Relaxed point defects in In7Te10 (R32)

Each is one defect in a periodic cell, named by the atoms that it adds and removes. Nearby atoms may have rearranged, and its site needn't be the most stable one. Unless it was free, the lattice is the bulk crystal's, which may come from another functional.

Sb in place of one Te atom (In28SbTe39, charge -1), relaxed in r2SCAN:
68
Lattice="-7.6351 -13.2244 0 -15.2702 0 0 0 -8.8162 -12.8013" pbc="T T T"
Te -18.395 -14.238 -12.758
Sb -8.669 -9.304 -12.228
Te -12.063 -20.249 -11.69
In -13.183 -16.119 -11.66
Te -14.54 -13.612 -11.665
In -17.612 -16.591 -11.554
In -14.93 -20.16 -11.49
Te -19.109 -19.001 -11.503
In -15.464 -8.813 -11.392
In -12.15 -12.08 -11.285
In -4.477 -9.861 -11.348
In -6.383 -17.655 -11.134
Te -7.008 -10.63 -10.385
Te -12.837 -9.474 -10.401
Te -8.378 -19.49 -10.223
Te -17.286 -10.694 -10.207
Te -10.211 -13.177 -9.677
Te -6.34 -15.443 -9.497
Te -12.687 -16.956 -8.97
Te -17.063 -15.754 -8.876
Te -8.153 -7.023 -8.801
In -12.104 -14.347 -8.066
In -19.622 -16.536 -7.962
In -15.218 -17.702 -7.837
Te -14.488 -12.795 -7.678
In -13.145 -10.282 -7.669
In -6.251 -9.253 -7.725
In -15.035 -6.259 -7.553
Te -12.178 -6.153 -7.603
In -17.658 -9.749 -7.504
Te -3.77 -7.326 -7.468
Te -7.544 -13.064 -6.478
Te -10.696 -9.756 -6.519
Te -18.522 -12.121 -6.388
Te -15.213 -8.836 -6.354
Te -1.4 -4.41 -6.333
In -7.36 -15.683 -5.312
Te -11.44 -14.527 -5.284
In -9.94 -12.104 -5.297
Te -19.776 -15.853 -5.191
In -5.595 -11.538 -5.024
In -7.57 -4.445 -5.049
In -13.992 -13.277 -4.901
In -4.475 -7.675 -4.758
In -12.062 -5.474 -4.834
Te -6.912 -9.087 -4.641
Te -15.948 -15.112 -3.993
Te -9.49 -6.291 -3.979
Te -5.034 -5.034 -3.869
Te -14.082 -11.132 -3.188
Te -13.977 -6.579 -3.204
Te -17.863 -8.819 -3.088
Te -9.51 -11.301 -2.581
Te -0.687 -2.501 -2.583
Te -20.377 -12.612 -2.389
In -12.042 -12.142 -1.648
In -14.011 -4.321 -1.648
In -19.771 -9.99 -1.489
In -7.729 -13.203 -1.397
In -7.25 -1.942 -1.359
In -9.972 -5.5 -1.295
Te -4.392 -1.773 -1.318
In -5.499 -6.004 -1.234
Te -11.457 -3.06 -1.249
Te -6.892 -8.485 -1.106
Te -10.767 -7.833 -0.06
Te -7.614 -4.51 -0.106
Te -15.28 -8.844 -0.015

Sb in place of one Te atom (In28SbTe39, charge +1), relaxed in r2SCAN:
68
Lattice="-7.6351 -13.2244 0 -15.2702 0 0 0 -8.8162 -12.8013" pbc="T T T"
Te -7.545 -13.374 -12.788
Te -10.724 -16.659 -12.749
Te -19.077 -19.026 -11.667
Sb -8.493 -9.442 -11.736
Te -12.014 -20.205 -11.606
In -17.595 -16.594 -11.612
In -13.161 -16.126 -11.588
Te -14.538 -13.64 -11.606
In -14.874 -20.123 -11.536
In -15.263 -8.822 -11.442
In -6.346 -17.718 -11.273
In -4.236 -9.802 -11.308
In -12.146 -12.118 -11.195
Te -8.305 -19.518 -10.311
Te -17.079 -10.715 -10.272
Te -12.738 -9.499 -10.297
Te -6.617 -10.651 -9.951
Te -6.314 -15.484 -9.68
Te -10.225 -13.2 -9.563
Te -12.743 -16.929 -8.869
Te -17.168 -15.686 -8.933
Te -8.383 -6.726 -8.87
In -19.696 -16.571 -8.012
In -6.475 -8.555 -7.981
In -12.133 -14.327 -7.942
In -15.294 -17.447 -7.71
Te -3.885 -7.413 -7.658
In -13.214 -10.308 -7.588
In -17.636 -9.82 -7.596
In -15.018 -6.246 -7.605
Te -12.177 -6.183 -7.596
Te -14.548 -12.822 -7.541
Te -18.765 -12.224 -6.885
Te -9.061 -17.616 -6.46
Te -7.71 -13.228 -6.472
Te -10.82 -9.75 -6.344
Te -15.309 -8.803 -6.349
Te -6.957 -9.186 -5.257
Te -19.822 -15.877 -5.238
In -7.396 -15.794 -5.244
Te -11.509 -14.55 -5.152
In -10.01 -12.13 -5.211
In -5.639 -11.714 -5.245
In -4.529 -7.671 -4.869
In -7.685 -4.353 -4.913
In -14.029 -13.263 -4.753
In -12.056 -5.491 -4.814
Te -9.499 -6.288 -3.882
Te -5.087 -5.063 -3.937
Te -15.985 -15.053 -3.721
Te -17.873 -8.912 -3.35
Te -13.981 -6.585 -3.195
Te -14.095 -11.104 -3.052
Te -20.359 -12.588 -2.589
Te -9.452 -11.312 -2.526
Te -0.685 -2.563 -2.544
In -11.998 -12.103 -1.589
In -19.748 -9.982 -1.649
In -13.986 -4.363 -1.587
In -7.64 -13.246 -1.446
Te -6.857 -8.466 -1.267
In -5.453 -5.991 -1.255
In -9.962 -5.501 -1.177
Te -11.442 -3.069 -1.158
Te -4.391 -1.747 -1.229
In -7.24 -1.955 -1.117
Te -18.25 -5.474 -0.168
Te -15.24 -8.84 -0.044

Sb in place of one Te atom (In28SbTe39, atomic moments summing to 0.6 μB), loosely relaxed in r2SCAN:
68
Lattice="-7.6351 -13.2244 0 -15.2702 0 0 0 -8.8162 -12.8013" pbc="T T T"
Te -7.613 -13.16 -12.76
Te -10.616 -16.36 -12.385
In -14.983 -20.156 -11.631
Te -12.145 -20.235 -11.65
Te -19.109 -18.973 -11.604
In -17.618 -16.546 -11.616
In -13.253 -16.082 -11.578
Te -14.577 -13.559 -11.582
In -15.372 -8.764 -11.454
In -6.366 -17.679 -11.212
In -12.211 -12.009 -11.218
In -4.426 -9.857 -11.233
Te -8.343 -19.472 -10.263
Te -17.145 -10.66 -10.289
Te -12.819 -9.406 -10.332
Te -6.325 -15.468 -9.596
Te -6.346 -10.969 -9.614
Te -10.296 -13.03 -9.467
Te -12.778 -17.018 -8.938
Te -17.127 -15.766 -8.908
Te -8.323 -6.951 -8.941
In -19.667 -16.574 -7.975
In -6.348 -8.756 -8.001
In -15.302 -17.653 -7.773
In -12.105 -14.483 -7.815
In -13.28 -10.41 -7.677
Te -14.549 -12.92 -7.615
In -17.596 -9.878 -7.58
Te -3.822 -7.461 -7.592
In -14.967 -6.273 -7.589
Te -12.121 -6.202 -7.548
Te -10.534 -10.342 -7.072
Te -7.574 -13.242 -6.44
Te -18.352 -12.22 -6.366
Te -15.218 -8.836 -6.352
Te -1.365 -4.458 -6.371
Te -19.787 -15.89 -5.193
In -7.361 -15.787 -5.221
In -10.046 -12.417 -5.199
In -5.527 -11.706 -5.211
Te -6.913 -9.21 -5.229
Sb -11.461 -14.821 -5.097
In -7.701 -4.413 -4.963
In -13.882 -13.394 -4.812
In -4.524 -7.685 -4.818
In -12.053 -5.485 -4.771
Te -16.021 -15.092 -3.882
Te -5.142 -5.091 -3.891
Te -9.516 -6.324 -3.82
Te -13.974 -11.068 -3.289
Te -17.866 -8.787 -3.204
Te -13.937 -6.581 -3.104
Te -9.521 -11.229 -2.635
Te -20.388 -12.531 -2.501
Te -0.696 -2.487 -2.529
In -12.037 -12.083 -1.638
In -19.765 -9.931 -1.588
In -14.024 -4.305 -1.566
In -7.711 -13.124 -1.462
Te -6.896 -8.404 -1.185
In -5.549 -5.893 -1.182
In -9.968 -5.389 -1.173
Te -11.493 -2.992 -1.172
In -7.359 -1.803 -1.234
Te -4.506 -1.705 -1.212
Te -15.267 -8.781 -0.073
Te -16.644 -13.169 -0.035
Te -3.107 -5.371 -0.019

Cd in place of one In atom (CdIn27Te40, charge +1), relaxed in r2SCAN:
68
Lattice="-7.6351 -13.2244 0 -15.2702 0 0 0 -8.8162 -12.8013" pbc="T T T"
Te -7.502 -13.106 -12.749
In -14.964 -20.157 -11.651
Te -12.122 -20.24 -11.717
Te -10.566 -15.595 -11.653
Te -19.066 -18.986 -11.619
In -17.601 -16.55 -11.616
Te -14.687 -13.509 -11.567
In -15.451 -8.71 -11.496
In -13.367 -16.031 -11.345
In -12.345 -11.93 -11.269
In -4.4 -9.863 -11.261
In -6.317 -17.681 -11.203
Te -12.87 -9.338 -10.38
Te -17.136 -10.656 -10.294
Te -8.329 -19.434 -10.241
Te -6.29 -15.475 -9.58
Te -10.459 -13.203 -9.587
Te -6.319 -10.981 -9.647
Te -8.354 -7.049 -8.985
Te -17.109 -15.805 -8.892
Te -12.838 -17.16 -8.825
In -19.648 -16.592 -7.955
In -6.318 -8.774 -8.02
Cd -12.342 -14.572 -7.885
In -15.394 -17.778 -7.753
In -13.361 -10.465 -7.791
Te -14.692 -12.93 -7.65
Te -10.541 -10.833 -7.554
In -17.587 -9.901 -7.566
Te -3.795 -7.472 -7.586
In -14.955 -6.29 -7.562
Te -12.11 -6.214 -7.507
Te -7.53 -13.332 -6.474
Te -18.358 -12.257 -6.374
Te -15.187 -8.865 -6.346
Te -1.362 -4.492 -6.332
In -9.958 -12.465 -5.306
Te -19.752 -15.905 -5.173
In -7.324 -15.857 -5.196
In -5.527 -11.719 -5.222
Te -6.896 -9.225 -5.25
Te -11.571 -14.727 -5.134
In -14.044 -13.307 -4.897
In -7.714 -4.497 -4.941
In -4.499 -7.693 -4.82
In -12.043 -5.497 -4.728
Te -15.987 -15.135 -3.893
Te -5.11 -5.085 -3.923
Te -9.539 -6.334 -3.651
Te -13.928 -11.036 -3.35
Te -17.851 -8.814 -3.208
Te -13.924 -6.612 -3.063
Te -9.545 -11.275 -2.758
Te -20.4 -12.541 -2.51
Te -0.728 -2.515 -2.541
In -12.04 -12.146 -1.692
In -19.757 -9.942 -1.594
In -7.73 -13.136 -1.506
In -14.059 -4.329 -1.548
Te -6.872 -8.396 -1.174
In -5.502 -5.9 -1.214
Te -11.563 -2.901 -1.186
In -7.299 -1.768 -1.249
Te -4.456 -1.739 -1.233
In -9.917 -5.195 -1.094
Te -16.619 -13.123 -0.136
Te -15.199 -8.746 -0.048
Te -18.346 -5.371 -0.021

Cd in place of one In atom (CdIn27Te40, atomic moments summing to 0.6 μB), relaxed in r2SCAN:
68
Lattice="-7.6351 -13.2244 0 -15.2702 0 0 0 -8.8162 -12.8013" pbc="T T T"
Te -7.611 -13.203 -12.736
Te -10.643 -16.473 -12.531
Te -12.153 -20.262 -11.64
In -14.995 -20.157 -11.618
Te -19.107 -18.97 -11.598
In -17.622 -16.546 -11.616
In -13.208 -16.08 -11.599
Te -14.542 -13.564 -11.576
In -15.367 -8.755 -11.449
In -6.375 -17.679 -11.204
In -12.213 -11.931 -11.207
In -4.407 -9.881 -11.201
Te -12.82 -9.349 -10.37
Te -8.364 -19.46 -10.265
Te -17.134 -10.656 -10.262
Te -6.295 -15.446 -9.615
Te -6.374 -10.961 -9.616
Te -10.307 -12.965 -9.426
Te -12.717 -16.969 -8.918
Te -17.127 -15.746 -8.918
Te -8.314 -6.918 -8.922
In -19.663 -16.584 -7.991
In -12.235 -14.362 -7.95
In -6.366 -8.754 -7.985
In -15.274 -17.605 -7.793
Cd -13.346 -10.347 -7.698
Te -14.626 -12.912 -7.598
Te -3.847 -7.447 -7.584
In -15.018 -6.293 -7.566
Te -12.163 -6.193 -7.569
In -17.58 -9.845 -7.539
Te -10.557 -10.377 -7.139
Te -9.025 -17.619 -6.424
Te -7.568 -13.272 -6.433
Te -18.386 -12.234 -6.417
Te -15.261 -8.803 -6.3
Te -19.768 -15.876 -5.211
In -7.337 -15.824 -5.213
Te -11.532 -14.639 -5.187
In -9.946 -12.289 -5.228
In -5.525 -11.71 -5.197
Te -6.903 -9.216 -5.208
In -7.66 -4.394 -4.984
In -14.054 -13.27 -4.845
In -4.51 -7.675 -4.808
In -12.044 -5.479 -4.797
Te -9.494 -6.286 -3.852
Te -5.103 -5.066 -3.892
Te -15.985 -15.097 -3.838
Te -13.93 -11.02 -3.273
Te -17.864 -8.822 -3.207
Te -13.966 -6.548 -3.149
Te -9.54 -11.272 -2.616
Te -20.388 -12.55 -2.495
Te -0.695 -2.519 -2.535
In -12.054 -12.14 -1.614
In -19.763 -9.943 -1.579
In -13.997 -4.309 -1.559
In -7.707 -13.165 -1.451
Te -6.882 -8.403 -1.191
In -5.531 -5.895 -1.186
In -9.964 -5.417 -1.177
Te -11.465 -3.008 -1.167
In -7.346 -1.835 -1.166
Te -4.501 -1.748 -1.187
Te -15.258 -8.777 -0.051
Te -16.646 -13.183 -0.024
Te -18.35 -5.371 -0.044

Cd in place of one In atom (CdIn27Te40, charge -1), relaxed in r2SCAN:
68
Lattice="-7.6351 -13.2244 0 -15.2702 0 0 0 -8.8162 -12.8013" pbc="T T T"
Te -7.635 -13.228 -12.776
Te -9.035 -8.847 -12.743
Te -12.17 -20.283 -11.592
In -15.013 -20.185 -11.61
Te -19.112 -18.972 -11.611
In -17.615 -16.55 -11.609
In -13.165 -16.099 -11.575
Te -14.528 -13.601 -11.612
In -15.245 -8.847 -11.41
In -6.386 -17.689 -11.227
In -12.142 -12.019 -11.208
In -4.399 -9.903 -11.183
Te -8.334 -19.524 -10.313
Te -17.117 -10.686 -10.265
Te -12.712 -9.434 -10.329
Te -10.247 -13.262 -9.651
Te -6.318 -15.451 -9.642
Te -6.372 -10.98 -9.607
Te -12.722 -16.938 -8.883
Te -17.128 -15.742 -8.909
Te -8.353 -6.927 -8.92
In -19.681 -16.573 -8.014
In -12.167 -14.288 -7.971
In -6.406 -8.765 -7.984
In -15.274 -17.619 -7.804
Te -14.546 -12.811 -7.591
Cd -13.148 -10.295 -7.585
In -17.582 -9.849 -7.558
Te -3.875 -7.459 -7.613
In -15.052 -6.286 -7.589
Te -12.189 -6.177 -7.611
Te -9.047 -17.566 -6.502
Te -7.649 -13.187 -6.439
Te -18.414 -12.234 -6.445
Te -10.704 -9.707 -6.409
Te -15.286 -8.792 -6.336
In -7.388 -15.761 -5.255
Te -19.812 -15.882 -5.237
Te -11.467 -14.5 -5.192
In -9.992 -12.046 -5.235
In -5.549 -11.71 -5.213
Te -6.891 -9.193 -5.192
In -7.656 -4.399 -4.998
In -14.018 -13.235 -4.844
In -4.489 -7.675 -4.829
In -12.057 -5.502 -4.833
Te -15.955 -15.088 -3.871
Te -9.497 -6.284 -3.891
Te -5.084 -5.058 -3.913
Te -17.851 -8.838 -3.226
Te -14.009 -6.568 -3.223
Te -14.016 -11.076 -3.139
Te -0.7 -2.546 -2.557
Te -20.38 -12.561 -2.515
Te -9.486 -11.331 -2.487
In -12.031 -12.14 -1.576
In -19.756 -9.953 -1.597
In -14.007 -4.355 -1.596
In -7.666 -13.241 -1.405
Te -6.872 -8.409 -1.218
In -5.533 -5.893 -1.213
In -9.99 -5.468 -1.195
Te -11.481 -3.053 -1.209
In -7.366 -1.835 -1.182
Te -4.522 -1.762 -1.168
Te -15.257 -8.796 -0.013
Te -10.771 -7.838 -0.024
Te -3.093 -5.378 -0.036

One interstitial H atom (HIn28Te40, charge +1), relaxed in r2SCAN:
69
Lattice="-7.6351 -13.2244 0 -15.2702 0 0 0 -8.8162 -12.8013" pbc="T T T"
Te -7.639 -13.213 -12.791
Te -8.734 -9.026 -12.443
Te -12.064 -20.255 -11.621
Te -19.131 -18.954 -11.619
In -17.653 -16.528 -11.617
In -13.182 -16.073 -11.629
Te -14.571 -13.594 -11.636
In -14.873 -19.996 -11.544
In -15.327 -8.801 -11.431
In -6.404 -17.668 -11.226
In -12.177 -12.067 -11.244
In -4.36 -9.878 -11.232
H -7.856 -9.856 -11.127
Te -8.355 -19.493 -10.292
Te -17.125 -10.694 -10.257
Te -12.757 -9.449 -10.349
Te -10.241 -13.209 -9.663
Te -6.412 -10.91 -9.664
Te -6.35 -15.441 -9.627
Te -12.746 -16.94 -8.931
Te -17.14 -15.7 -8.931
Te -8.341 -6.888 -8.935
In -19.688 -16.531 -8.008
In -12.126 -14.328 -8.011
In -6.379 -8.705 -7.976
In -15.295 -17.555 -7.803
Te -14.516 -12.785 -7.628
In -13.173 -10.268 -7.638
In -17.605 -9.846 -7.557
Te -3.851 -7.434 -7.603
In -15.022 -6.235 -7.599
Te -12.175 -6.147 -7.611
Te -7.635 -13.19 -6.474
Te -18.456 -12.237 -6.491
Te -10.733 -9.753 -6.463
Te -9.057 -17.606 -6.438
Te -15.258 -8.793 -6.355
In -7.392 -15.76 -5.257
In -9.971 -12.111 -5.257
Te -19.82 -15.86 -5.229
Te -11.482 -14.528 -5.221
In -5.56 -11.707 -5.203
Te -6.913 -9.191 -5.221
In -7.688 -4.389 -5
In -13.995 -13.221 -4.85
In -4.525 -7.638 -4.822
In -12.07 -5.477 -4.827
Te -15.988 -15.032 -3.907
Te -9.513 -6.268 -3.894
Te -5.12 -5.023 -3.916
Te -17.89 -8.791 -3.218
Te -14.009 -6.564 -3.219
Te -14.059 -11.083 -3.128
Te -9.477 -11.293 -2.555
Te -0.726 -2.52 -2.57
Te -20.385 -12.54 -2.505
In -12.008 -12.104 -1.616
In -19.802 -9.92 -1.6
In -14.04 -4.334 -1.622
In -7.683 -13.218 -1.433
In -7.242 -1.948 -1.334
Te -6.913 -8.386 -1.214
In -5.53 -5.904 -1.218
In -10.016 -5.442 -1.207
Te -11.505 -3.026 -1.22
Te -4.428 -1.739 -1.214
Te -15.292 -8.763 -0.08
Te -3.091 -5.361 -0.063
Te -10.764 -7.81 -0.018

One interstitial H atom (HIn28Te40, charge -1), loosely relaxed in r2SCAN:
69
Lattice="-7.6351 -13.2244 0 -15.2702 0 0 0 -8.8162 -12.8013" pbc="T T T"
Te -3.259 -14.191 -12.609
Te -12.17 -20.289 -11.639
In -15.01 -20.175 -11.638
Te -19.166 -18.896 -11.558
In -13.18 -16.118 -11.573
Te -14.485 -13.597 -11.572
In -17.581 -16.509 -11.44
In -15.279 -8.909 -11.389
In -6.493 -17.774 -11.315
In -4.427 -9.916 -11.256
In -12.084 -12.058 -11.201
H -8.752 -15.819 -10.894
Te -8.369 -19.634 -10.286
Te -17.158 -10.761 -10.301
Te -12.7 -9.44 -10.3
Te -7.341 -15.567 -9.955
Te -6.372 -10.991 -9.644
Te -10.203 -13.04 -9.465
Te -12.6 -16.995 -8.911
Te -8.299 -6.942 -8.939
Te -16.975 -15.733 -8.824
In -19.942 -16.034 -8.009
In -12.084 -14.377 -7.977
In -6.355 -8.785 -8.01
In -15.195 -17.631 -7.838
Te -14.452 -12.791 -7.639
In -13.113 -10.271 -7.598
In -17.59 -9.924 -7.597
Te -3.821 -7.5 -7.604
In -14.932 -6.245 -7.613
Te -12.148 -6.051 -7.62
Te -7.595 -13.291 -6.408
Te -18.398 -12.292 -6.438
Te -15.259 -8.827 -6.396
Te -10.717 -9.75 -6.337
Te -1.337 -4.461 -6.335
Te -11.465 -14.565 -5.185
In -9.932 -12.152 -5.228
In -5.526 -11.752 -5.199
Te -6.869 -9.232 -5.228
In -7.296 -15.853 -5.125
In -7.582 -4.454 -5.041
Te -19.776 -15.871 -4.905
In -13.988 -13.245 -4.859
In -12.047 -5.461 -4.872
In -4.474 -7.702 -4.821
Te -15.949 -15.095 -4.017
Te -9.472 -6.272 -3.912
Te -5.041 -5.097 -3.873
Te -13.948 -11.04 -3.224
Te -17.827 -8.837 -3.21
Te -13.888 -6.604 -3.15
Te -20.35 -12.565 -2.487
Te -9.437 -11.372 -2.503
Te -0.739 -2.587 -2.47
In -12.01 -12.138 -1.621
In -19.727 -9.951 -1.571
In -13.98 -4.362 -1.57
In -7.628 -13.285 -1.386
Te -6.885 -8.459 -1.328
In -9.98 -5.428 -1.25
In -7.413 -1.786 -1.323
In -5.579 -5.932 -1.18
Te -11.473 -3.015 -1.163
Te -4.549 -1.742 -1.245
Te -16.678 -13.147 -0.096
Te -7.651 -4.302 -0.06
Te -15.29 -8.766 -0.002
Te -10.754 -7.773 -0.009

One interstitial H atom (HIn28Te40, atomic moments summing to 0.6 μB), loosely relaxed in r2SCAN:
69
Lattice="-7.6351 -13.2244 0 -15.2702 0 0 0 -8.8162 -12.8013" pbc="T T T"
Te -3.419 -14.203 -12.51
Te -12.213 -20.272 -11.662
In -15.056 -20.171 -11.681
Te -19.173 -18.999 -11.647
In -17.641 -16.59 -11.585
In -13.223 -16.106 -11.619
Te -14.552 -13.594 -11.615
In -15.279 -8.839 -11.459
In -6.461 -17.771 -11.384
In -4.453 -9.888 -11.258
In -12.12 -12.088 -11.242
Te -8.375 -19.532 -10.325
Te -17.155 -10.678 -10.341
Te -12.742 -9.465 -10.319
Te -6.349 -15.397 -9.893
Te -6.377 -10.986 -9.64
Te -10.235 -13.159 -9.548
Te -8.358 -6.936 -8.979
Te -12.713 -16.964 -8.936
Te -17.037 -15.74 -8.941
H -7.436 -16.128 -8.787
In -12.161 -14.345 -8.004
In -6.4 -8.756 -8.042
In -19.647 -16.411 -7.86
In -15.262 -17.653 -7.833
In -14.915 -6.264 -7.655
Te -14.537 -12.783 -7.629
In -13.176 -10.279 -7.618
In -17.636 -9.866 -7.644
Te -3.866 -7.449 -7.644
Te -12.094 -6.158 -7.634
Te -8.881 -17.415 -6.732
Te -7.631 -13.218 -6.449
Te -18.388 -12.226 -6.436
Te -10.784 -9.736 -6.372
Te -15.299 -8.779 -6.411
In -10.001 -12.132 -5.253
In -5.549 -11.698 -5.258
Te -6.919 -9.197 -5.255
In -7.298 -15.758 -5.163
Te -11.505 -14.555 -5.221
In -7.651 -4.431 -5.03
Te -19.76 -15.861 -4.925
In -4.524 -7.678 -4.865
In -14.037 -13.257 -4.85
In -12.051 -5.491 -4.847
Te -15.988 -15.105 -3.956
Te -9.496 -6.302 -3.903
Te -5.073 -5.063 -3.92
Te -14.036 -6.55 -3.262
Te -14.019 -11.052 -3.219
Te -17.875 -8.763 -3.222
Te -20.382 -12.582 -2.568
Te -9.501 -11.35 -2.533
Te -0.769 -2.569 -2.55
In -12.062 -12.143 -1.636
In -19.761 -9.979 -1.649
In -14.036 -4.356 -1.606
In -7.667 -13.251 -1.459
Te -6.919 -8.465 -1.347
In -5.63 -5.923 -1.264
In -7.426 -1.834 -1.256
In -10.054 -5.465 -1.238
Te -11.528 -3.035 -1.228
Te -4.576 -1.758 -1.235
Te -15.317 -8.773 -0.085
Te -16.713 -13.217 -0.046
Te -10.803 -7.818 -0.021
Te -7.712 -4.396 -0.036
